Relaxed point defects in La3SnO6 (R-3)

Each is one defect in a periodic cell, named by the atoms that it adds and removes. Nearby atoms may have rearranged, and its site needn't be the most stable one. Unless it was free, the lattice is the bulk crystal's, which may come from another functional.

La in place of one Sn atom (La19O36Sn5, charge +3), relaxed in r2SCAN:
60
Lattice="5.1497 -8.9196 0 -5.1497 -8.9196 0 0 0 -11.4401" pbc="T T T"
O -1.472 -13.702 -10.667
O 2.306 -12.26 -10.667
O -0.831 -9.72 -10.665
O 3.46 -8.675 -10.299
O -4.098 -7.581 -10.294
O 0.633 -1.58 -10.297
La 0.958 -8.275 -9.953
La -2.497 -5.609 -9.953
La 1.539 -3.953 -9.951
Sn -0.003 -11.886 -9.61
La -0.955 -15.465 -9.144
La 3.57 -10.933 -9.147
La -2.618 -9.278 -9.145
O -1.049 -7.283 -8.866
O 1.684 -6.188 -8.86
O -0.634 -4.372 -8.862
O 0.827 -13.993 -8.483
O -2.229 -11.558 -8.484
O 1.402 -10.13 -8.483
Sn -0.001 -5.948 -7.625
O -0.797 -15.813 -6.759
O 3.791 -10.622 -6.759
O -2.999 -9.242 -6.76
O 0.638 -7.518 -6.357
O -1.682 -5.714 -6.358
O 1.042 -4.607 -6.358
La 0.963 -14.243 -6.152
La -2.517 -11.551 -6.151
La 1.553 -9.883 -6.15
La 5.147 -8.918 -5.66
La -1.523 -7.944 -5.307
La 2.491 -6.266 -5.307
La -0.971 -3.633 -5.306
O -1.048 -13.232 -5.012
O 1.686 -12.131 -5.007
O -0.637 -10.315 -5.009
O 2.955 -8.563 -4.617
O -3.743 -7.201 -4.615
O 0.788 -2.079 -4.618
Sn 0 -11.893 -3.749
O -1.161 -7.403 -2.976
O 1.841 -6.222 -2.977
O -0.682 -4.214 -2.977
O 0.655 -13.464 -2.464
O -1.691 -11.675 -2.468
O 1.032 -10.539 -2.463
La 2.522 -8.565 -2.327
La -3.532 -6.823 -2.323
La 1.007 -2.447 -2.327
Sn -0.001 -5.946 -1.916
La -1.612 -13.985 -1.495
La 2.619 -12.242 -1.496
La -1.008 -9.453 -1.494
O -0.649 -16.272 -1.406
O 4.115 -10.265 -1.406
O -3.466 -9.142 -1.402
O 0.687 -7.677 -0.872
O -1.844 -5.677 -0.872
O 1.155 -4.484 -0.873
Sn 5.148 -8.919 -0.1

La in place of one Sn atom (La19O36Sn5, charge -1), relaxed in r2SCAN:
60
Lattice="5.1497 -8.9196 0 -5.1497 -8.9196 0 0 0 -11.4401" pbc="T T T"
O -1.561 -13.999 -10.675
O 2.604 -12.192 -10.677
O -1.042 -9.489 -10.677
La 0.936 -8.346 -9.964
La -2.545 -5.559 -9.963
La 1.61 -3.938 -9.963
O 3.361 -8.691 -9.872
O -4.056 -7.481 -9.867
O 0.699 -1.661 -9.869
Sn -0.001 -11.896 -9.656
La -1.023 -15.48 -9.03
La 3.615 -10.985 -9.034
La -2.592 -9.217 -9.032
O -1.066 -7.247 -8.841
O 1.665 -6.221 -8.833
O -0.591 -4.371 -8.839
O 0.737 -13.647 -8.514
O -1.889 -11.655 -8.514
O 1.15 -10.377 -8.513
Sn 0.001 -5.946 -7.636
O -0.798 -15.733 -6.704
O 3.721 -10.666 -6.708
O -2.919 -9.284 -6.706
O 0.609 -7.522 -6.372
O -1.672 -5.684 -6.376
O 1.06 -4.63 -6.37
La 0.974 -14.22 -6.19
La -2.502 -11.572 -6.188
La 1.529 -9.888 -6.188
Sn 5.147 -8.917 -5.688
La -1.533 -7.946 -5.289
La 2.498 -6.274 -5.289
La -0.966 -3.618 -5.287
O -1.053 -13.221 -5.119
O 1.678 -12.144 -5.113
O -0.621 -10.319 -5.116
O 2.825 -8.544 -4.753
O -3.659 -7.091 -4.751
O 0.838 -2.205 -4.753
Sn 0 -11.894 -3.847
O -1.141 -7.467 -2.966
O 1.889 -6.175 -2.967
O -0.746 -4.2 -2.966
O 0.594 -13.464 -2.64
O -1.66 -11.624 -2.646
O 1.062 -10.595 -2.638
La 2.582 -8.621 -2.438
La -3.607 -6.845 -2.436
La 1.029 -2.372 -2.44
Sn 0.002 -5.945 -1.821
O -0.699 -16.178 -1.612
O 4.056 -10.36 -1.614
O -3.359 -9.149 -1.611
La -1.605 -13.903 -1.511
La 2.545 -12.277 -1.513
La -0.937 -9.497 -1.511
O 1.035 -8.351 -0.794
O -2.6 -5.641 -0.793
O 1.567 -3.849 -0.795
La -5.148 -8.921 -0.023

La in place of one O atom (La19O35Sn6, charge +1), loosely relaxed in r2SCAN:
60
Lattice="5.1497 -8.9196 0 -5.1497 -8.9196 0 0 0 -11.4401" pbc="T T T"
Sn 0.043 -0.105 -11.416
O -1.115 -13.108 -10.753
O 2.174 -12.224 -10.539
O -0.71 -9.991 -10.497
O -3.92 -7.66 -10.371
La 0.996 -8.26 -10.162
O 0.628 -1.592 -10.111
La -0.747 -15.25 -9.95
La -2.517 -5.601 -9.956
La 1.588 -3.811 -9.995
O 3.683 -8.636 -9.846
Sn -0.192 -11.732 -9.359
La 3.553 -11.042 -9.125
La -2.558 -9.164 -9.067
O -0.897 -7.226 -9.084
O -0.551 -4.404 -9.065
O 2.017 -6.24 -8.955
O -2.233 -11.495 -8.547
O 0.718 -14.642 -8.385
O 1.661 -9.606 -8.325
Sn 0.073 -5.907 -7.772
La 3.06 -7.992 -7.472
O 3.541 -10.945 -6.818
O -2.418 -9.149 -6.833
O 0.819 -7.378 -6.556
O 1.084 -4.572 -6.609
O -1.587 -5.692 -6.518
La -2.571 -11.42 -6.158
La 0.963 -14.36 -6.117
La 1.393 -10.211 -6.049
La -1.385 -7.877 -5.255
La -0.954 -3.67 -5.311
O -1.116 -13.192 -5.163
O 1.637 -12.312 -5.021
O -0.691 -10.348 -4.942
O 2.489 -8.484 -4.92
La 2.24 -5.961 -4.949
Sn -0.275 -17.109 -4.824
O -3.355 -6.95 -4.626
O 1.056 -2.906 -4.528
Sn -0.063 -11.985 -3.804
O -1.228 -7.551 -2.758
O 1.77 -6.227 -2.783
O -0.873 -4.212 -2.773
O 1.07 -10.642 -2.679
O -1.689 -11.655 -2.552
O 0.514 -13.504 -2.541
La 2.633 -8.641 -2.451
La 0.896 -2.382 -2.363
La -3.671 -6.938 -2.302
La -1.666 -13.842 -1.587
Sn -0.185 -5.954 -1.637
La -0.954 -9.609 -1.509
La 2.419 -12.276 -1.433
O -3.487 -9.219 -1.292
O 4.017 -10.256 -1.156
O -0.787 -16.177 -0.879
O 1 -8.501 -0.906
O -2.595 -5.591 -0.778
O 1.542 -3.944 -0.806

La in place of one O atom (La19O35Sn6, charge +3), loosely relaxed in r2SCAN:
60
Lattice="5.1497 -8.9196 0 -5.1497 -8.9196 0 0 0 -11.4401" pbc="T T T"
La 0.494 -14.027 -11.22
O -1.718 -14.233 -11.033
O 2.495 -12.363 -10.638
O -0.968 -9.7 -10.492
O 0.604 -1.352 -10.222
La 1.704 -3.904 -10.066
O 3.352 -8.71 -9.966
La 0.972 -8.282 -9.962
O -4.092 -7.371 -10.008
Sn -0.212 -11.48 -9.584
La -2.239 -5.558 -9.581
La 3.655 -10.925 -9.192
La -2.778 -9.132 -9.04
La -1.052 -15.666 -8.853
O 1.765 -6.189 -8.873
O -0.915 -7.31 -8.828
O -0.357 -4.292 -8.84
O 0.768 -13.962 -8.567
O 1.17 -10.333 -8.567
O -2.024 -11.49 -8.477
Sn 0.192 -5.95 -7.596
O 3.94 -10.466 -6.769
O -3.143 -9.248 -6.676
O -0.755 -15.875 -6.634
O -1.632 -5.686 -6.637
O 0.69 -7.589 -6.414
O 1.179 -4.729 -6.266
La 0.981 -14.266 -6.194
La 1.56 -9.963 -6.182
La -2.456 -11.655 -6.113
Sn 0.103 -0.268 -5.557
La -1.478 -7.964 -5.359
La -0.949 -3.674 -5.377
La 2.553 -6.481 -5.244
O -0.583 -10.394 -5.147
O 1.691 -12.206 -5.015
O -1.034 -13.376 -4.898
O 0.852 -2.233 -4.85
O -3.315 -6.806 -4.68
O 2.595 -8.742 -4.588
Sn 0.019 -11.943 -3.788
O -0.8 -3.876 -3.121
O -1.176 -7.653 -2.905
O 1.844 -6.495 -2.947
O -1.774 -11.546 -2.796
O 1.021 -10.727 -2.457
La -3.508 -6.998 -2.479
La 0.84 -2.172 -2.478
La 2.459 -8.836 -2.353
O 0.391 -13.5 -2.218
La -2.069 -13.743 -1.924
Sn 0.004 -6.34 -1.728
La 2.747 -12.374 -1.568
O -3.391 -9.135 -1.468
La -1.077 -9.672 -1.425
O 4.014 -10.345 -1.318
O 0.753 -8.197 -0.846
O 1.542 -3.612 -0.838
O -2.604 -5.799 -0.721
Sn -0.085 -17.659 -0.087

La in place of one O atom (La19O35Sn6, charge +5), relaxed in r2SCAN:
60
Lattice="5.1497 -8.9196 0 -5.1497 -8.9196 0 0 0 -11.4401" pbc="T T T"
O -1.168 -13.094 -10.696
O 2.309 -12.234 -10.607
O -0.811 -9.94 -10.482
O -3.891 -7.621 -10.484
La 0.889 -8.225 -10.146
O 0.598 -1.547 -10.08
La -0.696 -15.25 -9.965
La -2.461 -5.558 -9.965
La 1.532 -3.797 -9.969
O 3.644 -8.576 -9.909
Sn -0.248 -11.688 -9.36
La 3.512 -10.987 -9.097
La -2.641 -9.133 -9.071
O -0.966 -7.22 -8.924
O 1.906 -6.205 -8.798
O -0.582 -4.37 -8.846
O -2.241 -11.464 -8.487
O 0.729 -14.755 -8.322
O 1.661 -9.473 -8.241
Sn 0.022 -5.911 -7.616
La 2.978 -7.901 -7.507
O 3.601 -10.756 -6.737
O -2.822 -9.215 -6.693
O 0.756 -7.395 -6.358
O -1.652 -5.762 -6.304
O 0.994 -4.548 -6.303
La -2.508 -11.578 -6.186
La 1.05 -14.428 -6.118
La 1.526 -10.082 -5.851
Sn -4.728 -8.944 -5.786
La -1.009 -3.596 -5.298
O -1.087 -13.428 -5.155
La -1.422 -7.971 -5.167
O 1.651 -12.362 -5.115
O -0.677 -10.461 -5.119
O 2.822 -8.314 -4.807
La 2.196 -6.047 -4.837
O 0.74 -1.798 -4.775
O -3.718 -7.424 -4.619
Sn -0.043 -12.065 -3.875
O -0.703 -4.183 -2.896
O 1.076 -10.64 -2.833
O -1.235 -7.546 -2.818
O -1.747 -11.709 -2.736
O 1.892 -6.256 -2.675
O 0.542 -13.543 -2.571
La 2.633 -8.629 -2.369
La 0.936 -2.364 -2.378
La -3.632 -6.941 -2.226
Sn -0.187 -5.933 -1.627
La -1.657 -13.78 -1.513
La 2.474 -12.254 -1.473
La -0.956 -9.653 -1.531
O -3.499 -9.241 -1.355
O 4.08 -10.266 -1.252
O -0.736 -16.21 -1.03
O 0.965 -8.587 -0.896
O -2.43 -5.571 -0.854
O 1.537 -3.875 -0.782
Sn 0.038 -0.112 -0.009

La in place of one O atom (La19O35Sn6, charge +2, atomic moments summing to 0.4 μB), loosely relaxed in r2SCAN:
60
Lattice="5.1497 -8.9196 0 -5.1497 -8.9196 0 0 0 -11.4401" pbc="T T T"
La 0.505 -14.076 -11.232
O -1.719 -14.213 -11.084
O 2.478 -12.395 -10.647
O -0.97 -9.702 -10.486
O 0.628 -1.361 -10.193
La 1.693 -3.889 -10.098
La 0.982 -8.292 -9.954
O 3.346 -8.72 -9.909
O -4.042 -7.35 -9.923
Sn -0.214 -11.512 -9.598
La -2.272 -5.547 -9.511
La 3.63 -10.953 -9.185
La -2.737 -9.137 -9.009
La -1.048 -15.65 -8.854
O -0.892 -7.295 -8.868
O 1.773 -6.179 -8.912
O -0.336 -4.302 -8.887
O 0.744 -13.89 -8.558
O 1.129 -10.341 -8.581
O -2.022 -11.54 -8.485
Sn 0.21 -5.936 -7.63
O 3.62 -10.871 -6.838
O -0.871 -15.552 -6.653
O -2.776 -9.291 -6.665
O -1.646 -5.691 -6.701
O 0.714 -7.578 -6.453
O 1.163 -4.712 -6.273
La 0.961 -14.216 -6.174
La 1.546 -10.005 -6.19
La -2.414 -11.636 -6.112
Sn -5.022 -9.133 -5.741
La -0.965 -3.696 -5.386
La -1.421 -7.96 -5.348
La 2.525 -6.459 -5.233
O -0.547 -10.413 -5.078
O 1.679 -12.246 -4.917
O 0.813 -2.13 -4.94
O -1.076 -13.348 -4.793
O -3.348 -6.859 -4.725
O 2.67 -8.766 -4.634
Sn 0.019 -11.934 -3.722
O -0.761 -3.832 -3.1
O -1.195 -7.652 -2.875
O 1.814 -6.51 -2.932
O -1.788 -11.506 -2.75
La -3.526 -7.022 -2.506
La 0.838 -2.113 -2.53
O 1.041 -10.726 -2.398
La 2.485 -8.844 -2.39
O 0.377 -13.494 -2.179
La -2.091 -13.732 -1.942
Sn -0.003 -6.35 -1.701
La 2.775 -12.397 -1.554
La -1.075 -9.657 -1.396
O -3.386 -9.131 -1.424
O 4.022 -10.339 -1.288
O 1.504 -3.595 -0.877
O 0.782 -8.202 -0.846
O -2.627 -5.819 -0.747
Sn -0.062 -17.688 -0.056

La in place of one O atom (La19O35Sn6, charge +4, atomic moments summing to 0.6 μB), loosely relaxed in r2SCAN:
60
Lattice="5.1497 -8.9196 0 -5.1497 -8.9196 0 0 0 -11.4401" pbc="T T T"
Sn 5.13 -8.933 -11.431
La 0.474 -13.994 -11.202
O -1.715 -14.245 -11.053
O 2.498 -12.357 -10.636
O -0.953 -9.714 -10.484
O -4.204 -7.478 -10.23
O 3.425 -8.756 -10.098
La 1.705 -3.9 -10.058
O 0.644 -1.472 -10.105
La 0.994 -8.294 -9.973
La -2.161 -5.606 -9.738
Sn -0.207 -11.459 -9.549
La 3.638 -10.978 -9.128
La -2.753 -9.135 -8.993
La -1.056 -15.711 -8.86
O 1.766 -6.222 -8.871
O -0.377 -4.333 -8.867
O -0.905 -7.332 -8.838
O 0.847 -14.162 -8.649
O 1.201 -10.315 -8.558
O -2.017 -11.44 -8.459
Sn 0.186 -5.965 -7.588
O 3.941 -10.445 -6.752
O -3.139 -9.219 -6.673
O -0.731 -15.914 -6.649
O -1.608 -5.703 -6.596
O 0.695 -7.593 -6.397
O 1.188 -4.718 -6.295
La 1.01 -14.274 -6.229
La 1.559 -9.947 -6.156
La -2.453 -11.649 -6.098
Sn 0.097 -0.235 -5.519
La -0.953 -3.671 -5.378
La -1.474 -7.951 -5.332
La 2.565 -6.461 -5.256
O -0.58 -10.38 -5.139
O 1.688 -12.206 -5.025
O -1.028 -13.372 -4.898
O 0.856 -2.247 -4.856
O -3.327 -6.774 -4.673
O 2.614 -8.721 -4.575
Sn 0.024 -11.931 -3.791
O -0.806 -3.796 -3.105
O 1.802 -6.476 -2.96
O -1.238 -7.647 -2.866
O -1.784 -11.509 -2.809
La -3.558 -6.947 -2.491
La 0.847 -2.169 -2.512
O 1.009 -10.691 -2.449
La 2.436 -8.79 -2.351
O 0.381 -13.461 -2.208
La -2.09 -13.72 -1.943
Sn -0.026 -6.313 -1.721
La 2.736 -12.335 -1.566
La -1.105 -9.652 -1.421
O 4.058 -10.246 -1.264
O -3.511 -9.088 -1.349
O 0.711 -8.181 -0.841
O -2.6 -5.748 -0.769
O 1.553 -3.57 -0.83

Sn in place of one La atom (La17O36Sn7, charge +1), loosely relaxed in r2SCAN:
60
Lattice="5.1497 -8.9196 0 -5.1497 -8.9196 0 0 0 -11.4401" pbc="T T T"
Sn 0.007 -17.788 -11.425
O 2.274 -12.135 -10.561
O -0.739 -9.731 -10.564
O -1.524 -14.332 -10.526
O -4.157 -7.497 -10.137
O 0.651 -1.46 -10.112
O 3.604 -8.42 -9.975
La -2.466 -5.547 -9.965
La 1.058 -8.163 -9.936
La 1.745 -4.015 -9.827
Sn 0.179 -11.653 -9.745
Sn -0.674 -15.526 -9.185
La 3.701 -10.913 -9.105
La -2.589 -9.266 -9.063
O -1.098 -7.258 -8.892
O -0.618 -4.294 -8.853
O 1.524 -6.175 -8.828
O 0.813 -14.135 -8.593
O 1.328 -10.252 -8.59
O -2.201 -11.494 -8.389
Sn -0.07 -5.922 -7.594
O -0.97 -15.737 -7.217
O 3.839 -10.632 -6.761
O -3.075 -9.246 -6.721
O 0.53 -7.555 -6.393
O -1.734 -5.682 -6.393
O 1.014 -4.648 -6.279
La 0.928 -14.315 -6.225
La 1.49 -9.919 -6.183
La -2.538 -11.604 -6.104
Sn 0.057 -0.242 -5.705
La 2.54 -6.407 -5.415
La -1.599 -7.959 -5.277
La -1.023 -3.591 -5.257
O -1.035 -13.298 -5.12
O 1.629 -12.176 -5.132
O -0.654 -10.355 -5.097
O 2.63 -8.67 -4.682
O 0.794 -2.004 -4.673
O -3.605 -6.965 -4.617
Sn -0.024 -11.944 -3.822
O 2.35 -6.319 -3.058
O -0.925 -3.62 -2.984
O -1.295 -7.683 -2.91
O -1.703 -11.657 -2.615
O 0.599 -13.461 -2.505
O 1.008 -10.59 -2.539
La 2.605 -8.58 -2.398
La -3.6 -6.865 -2.336
La 0.959 -2.386 -2.237
Sn -0.082 -6.162 -1.902
La -1.612 -13.994 -1.469
La 2.52 -12.214 -1.487
La -0.984 -9.585 -1.463
O -0.601 -16.331 -1.336
O -3.446 -9.148 -1.216
O 4.049 -10.221 -1.108
O 0.797 -7.945 -0.864
O -2.18 -5.644 -0.856
O 1.644 -3.938 -0.669

Sn in place of one La atom (La17O36Sn7, charge +3), loosely relaxed in r2SCAN:
60
Lattice="5.1497 -8.9196 0 -5.1497 -8.9196 0 0 0 -11.4401" pbc="T T T"
O -1.227 -12.946 -10.811
O 1.876 -12.206 -10.62
O -0.612 -9.991 -10.563
O 3.345 -8.98 -10.422
O -3.948 -7.667 -10.299
O 0.672 -1.627 -10.183
La -2.626 -5.647 -9.97
La 1.599 -3.904 -9.955
La 1.095 -8.254 -9.946
Sn 0.006 -11.814 -9.586
La 3.551 -11.014 -9.118
La -2.538 -9.27 -9.107
Sn -0.968 -15.213 -8.953
O -1.109 -7.293 -8.955
O 1.573 -6.098 -8.956
O -0.722 -4.356 -8.991
O 0.583 -13.61 -8.558
O -1.827 -11.579 -8.466
O 1.207 -10.441 -8.491
Sn -0.068 -5.929 -7.702
O -0.968 -15.463 -6.902
O -3.025 -9.349 -6.756
O 3.815 -10.649 -6.748
O 0.564 -7.524 -6.46
O -1.74 -5.694 -6.473
O 1.001 -4.615 -6.405
La 0.894 -14.241 -6.092
La -2.456 -11.624 -6.142
La 1.512 -9.913 -6.1
Sn 0.083 -0.299 -5.717
La -1.56 -7.921 -5.267
La 2.432 -6.34 -5.292
La -0.989 -3.69 -5.279
O 1.682 -12.139 -4.964
O -0.652 -10.337 -4.984
O -1.055 -13.245 -4.915
O 0.79 -2.119 -4.67
O 2.611 -8.567 -4.559
O -3.544 -6.944 -4.547
Sn 0.002 -11.895 -3.703
O -1.12 -7.444 -2.89
O 1.854 -6.202 -2.888
O -0.669 -4.235 -2.934
O -1.689 -11.667 -2.455
O 0.668 -13.456 -2.402
O 1.028 -10.555 -2.406
La 2.542 -8.554 -2.288
La -3.503 -6.852 -2.29
La 1.014 -2.454 -2.321
Sn 0.018 -5.953 -1.847
La -1.541 -13.952 -1.427
La 2.58 -12.216 -1.445
O 4.171 -10.325 -1.405
La -0.981 -9.521 -1.418
O -0.617 -16.285 -1.333
O -3.431 -9.209 -1.324
O 0.673 -7.692 -0.77
O -1.843 -5.616 -0.793
O 1.194 -4.495 -0.784
Sn 0.002 -0.019 -0.02

Sn in place of one La atom (La17O36Sn7, charge -1), loosely relaxed in r2SCAN:
60
Lattice="5.1497 -8.9196 0 -5.1497 -8.9196 0 0 0 -11.4401" pbc="T T T"
O -1.269 -12.844 -10.854
O 2.087 -12.16 -10.543
O 3.303 -8.935 -10.542
O -0.682 -9.869 -10.431
O 0.565 -1.64 -10.208
La 1.101 -8.187 -9.965
O -4.271 -7.711 -10.034
La 1.544 -3.916 -9.981
La -2.57 -5.546 -9.945
Sn -0.135 -11.764 -9.454
La 3.545 -10.887 -9.102
La -2.653 -9.246 -9.084
O 1.391 -6.057 -9.011
Sn -0.709 -15.595 -8.906
O -0.762 -4.288 -8.852
O -1.181 -7.276 -8.848
O -2.427 -11.509 -8.495
O 0.863 -14.318 -8.42
O 1.673 -9.715 -8.377
Sn -0.097 -5.913 -7.632
O -0.672 -16.128 -6.743
O 3.96 -10.482 -6.659
O -3.141 -9.235 -6.736
O 0.57 -7.474 -6.354
O 1.064 -4.668 -6.385
O -1.684 -5.64 -6.348
La -2.538 -11.601 -6.167
La 1.02 -14.259 -6.11
La 1.549 -9.826 -6.134
Sn -0.018 -0.046 -5.572
La 2.538 -6.326 -5.351
La -1.611 -7.996 -5.29
La -0.929 -3.557 -5.266
O -0.646 -10.38 -5.151
O -1.036 -13.277 -5.12
O 1.688 -12.108 -5.12
O 2.698 -8.539 -4.62
O -3.54 -6.883 -4.592
O 1.012 -2.409 -4.59
Sn 0.01 -11.897 -3.851
O -1.589 -8.176 -3.023
O 2.337 -6.249 -2.982
O -0.933 -3.641 -2.995
O 0.651 -13.443 -2.587
O -1.641 -11.702 -2.554
O 1.046 -10.564 -2.547
La 2.659 -8.605 -2.325
La -3.474 -6.959 -2.306
La 0.976 -2.436 -2.339
Sn 0.303 -6.016 -2.1
La 2.525 -12.249 -1.467
La -1.418 -13.917 -1.446
O 4.179 -10.245 -1.419
La -0.953 -9.628 -1.415
O -0.548 -16.27 -1.302
O -3.415 -9.227 -1.09
O 0.79 -7.847 -0.966
O 1.308 -4.494 -0.918
O -2.335 -5.605 -0.79
Sn 5.114 -8.967 -0.028

Sn in place of one La atom (La17O36Sn7, charge -3), loosely relaxed in r2SCAN:
60
Lattice="5.1497 -8.9196 0 -5.1497 -8.9196 0 0 0 -11.4401" pbc="T T T"
O 3.197 -8.944 -10.902
O 2.524 -12.145 -10.671
O -1.607 -14.414 -10.524
O -0.721 -9.588 -10.351
O -4.183 -7.548 -10.444
O 0.529 -1.502 -10.183
La 1.141 -8.053 -9.998
La -2.57 -5.428 -9.952
La 1.485 -4.017 -10.002
Sn -0.365 -11.698 -9.678
Sn -0.726 -15.734 -9.161
La 3.56 -10.773 -9.125
La -2.684 -9.108 -9.135
O -1.219 -7.117 -8.888
O 1.383 -6.042 -8.88
O -0.74 -4.207 -8.752
O -2.392 -11.536 -8.712
O 0.802 -14.493 -8.439
O 1.749 -9.551 -8.421
Sn -0.134 -5.893 -7.574
O -2.782 -9.261 -6.867
O 3.863 -10.372 -6.59
O 1.05 -4.631 -6.392
La -2.436 -11.557 -6.293
O 0.513 -7.468 -6.295
O -1.718 -5.608 -6.31
O -0.793 -15.967 -6.183
La 1.457 -9.817 -6.198
La 0.937 -14.284 -6.11
Sn 4.753 -8.864 -5.273
La -0.921 -3.501 -5.344
La -1.633 -7.996 -5.238
La 2.436 -6.227 -5.179
O -1.053 -13.218 -5.069
O 1.672 -12.099 -5.074
O -0.637 -10.366 -5.061
O 1.134 -2.475 -4.68
O 2.671 -8.61 -4.561
O -3.492 -6.827 -4.504
Sn 0.018 -11.906 -3.783
O -0.89 -3.664 -3.098
O -1.553 -8.19 -2.953
O 2.449 -6.258 -2.876
O 0.697 -13.456 -2.491
O -1.613 -11.736 -2.485
O 1.054 -10.552 -2.478
La 1.067 -2.468 -2.445
La -3.407 -6.94 -2.255
La 2.604 -8.554 -2.194
Sn 0.111 -5.977 -2.08
O 4.252 -10.275 -1.574
O -0.483 -16.334 -1.484
La 2.632 -12.206 -1.523
La -1.421 -13.982 -1.328
La -0.951 -9.664 -1.321
O -3.378 -9.331 -1.169
O 0.687 -7.752 -0.94
O -1.95 -5.627 -0.851
O 1.231 -4.46 -0.925
Sn -0.012 -0.077 -0.173

Sn in place of one La atom (La17O36Sn7, charge +4, atomic moments summing to 0.8 μB), loosely relaxed in r2SCAN:
60
Lattice="5.1497 -8.9196 0 -5.1497 -8.9196 0 0 0 -11.4401" pbc="T T T"
O -1.215 -12.909 -10.847
O 1.861 -12.206 -10.618
O -0.608 -9.972 -10.547
O 3.331 -8.956 -10.396
O 0.664 -1.618 -10.18
O -4.215 -7.591 -10.059
La -2.593 -5.595 -9.966
La 1.076 -8.237 -9.939
La 1.642 -3.96 -9.914
Sn -0.004 -11.827 -9.568
La 3.559 -10.985 -9.115
La -2.583 -9.277 -9.107
Sn -0.753 -15.453 -9
O 1.402 -6.112 -8.981
O -1.21 -7.296 -8.874
O -0.791 -4.328 -8.903
O 0.602 -13.701 -8.541
O -1.831 -11.551 -8.444
O 1.205 -10.488 -8.441
Sn -0.119 -5.925 -7.648
O -0.557 -16.076 -6.895
O 3.904 -10.425 -6.767
O -3.213 -9.293 -6.767
O 0.581 -7.516 -6.403
O 1.008 -4.603 -6.385
O -1.729 -5.678 -6.349
La 0.975 -14.255 -6.122
La -2.517 -11.596 -6.116
La 1.523 -9.868 -6.115
Sn 0.032 -0.064 -5.811
La -1.567 -7.946 -5.261
La 2.473 -6.323 -5.314
La -0.948 -3.582 -5.254
O -1.033 -13.277 -5.032
O 1.698 -12.113 -5.023
O -0.66 -10.328 -5.033
O 2.834 -8.529 -4.627
O -3.674 -7.118 -4.597
O 0.801 -2.086 -4.615
Sn 0.005 -11.896 -3.762
O 1.832 -6.225 -2.984
O -1.165 -7.425 -2.924
O -0.66 -4.21 -2.936
O 0.671 -13.455 -2.474
O -1.684 -11.667 -2.516
O 1.037 -10.539 -2.466
La 2.557 -8.548 -2.318
La -3.53 -6.847 -2.311
La 1.01 -2.44 -2.301
Sn 0.014 -5.951 -1.877
La 2.57 -12.21 -1.458
La -1.543 -13.93 -1.436
O 4.156 -10.302 -1.405
La -0.966 -9.526 -1.403
O -0.622 -16.275 -1.316
O -3.42 -9.134 -1.201
O 0.666 -7.693 -0.807
O -1.853 -5.619 -0.804
O 1.216 -4.532 -0.789
Sn 5.113 -8.946 -0.01

Sn in place of one La atom (La17O36Sn7, charge -2, atomic moments summing to 0.5 μB), relaxed in r2SCAN:
60
Lattice="5.1497 -8.9196 0 -5.1497 -8.9196 0 0 0 -11.4401" pbc="T T T"
O 3.214 -8.931 -10.786
O 2.508 -12.175 -10.658
O -1.511 -14.131 -10.511
O -0.781 -9.645 -10.418
O -4.209 -7.533 -10.373
O 0.55 -1.517 -10.167
La 1.089 -8.142 -9.969
La -2.55 -5.466 -9.961
La 1.474 -4.012 -9.987
Sn -0.321 -11.716 -9.722
Sn -0.751 -15.58 -9.159
La 3.564 -10.81 -9.117
La -2.698 -9.126 -9.127
O 1.37 -6.079 -8.958
O -1.216 -7.167 -8.869
O -0.728 -4.232 -8.762
O -2.272 -11.544 -8.723
O 0.809 -14.364 -8.436
O 1.595 -9.786 -8.431
Sn -0.115 -5.911 -7.592
O -2.819 -9.284 -6.853
O 3.869 -10.374 -6.604
O 1.073 -4.634 -6.438
La -2.458 -11.565 -6.265
O 0.553 -7.482 -6.328
O -1.692 -5.63 -6.31
O -0.761 -15.989 -6.202
La 1.488 -9.816 -6.151
La 0.955 -14.296 -6.095
Sn 4.79 -8.876 -5.281
La -1.626 -7.998 -5.269
La -0.92 -3.517 -5.342
La 2.462 -6.234 -5.204
O -1.048 -13.218 -5.075
O 1.67 -12.101 -5.099
O -0.638 -10.369 -5.073
O 1.123 -2.508 -4.665
O 2.703 -8.6 -4.554
O -3.499 -6.861 -4.519
Sn 0.02 -11.904 -3.792
O -0.901 -3.657 -3.087
O -1.528 -8.117 -2.97
O 2.437 -6.264 -2.897
O 0.69 -13.455 -2.512
O -1.617 -11.721 -2.481
O 1.055 -10.549 -2.501
La 1.037 -2.447 -2.424
La -3.441 -6.932 -2.269
La 2.603 -8.556 -2.198
Sn 0.098 -5.976 -2.049
La 2.623 -12.21 -1.521
O 4.229 -10.263 -1.515
O -0.518 -16.312 -1.427
La -1.442 -13.974 -1.387
La -0.961 -9.617 -1.389
O -3.399 -9.285 -1.171
O 0.698 -7.765 -0.91
O -1.97 -5.637 -0.861
O 1.258 -4.426 -0.904
Sn -0.022 -0.056 -0.125
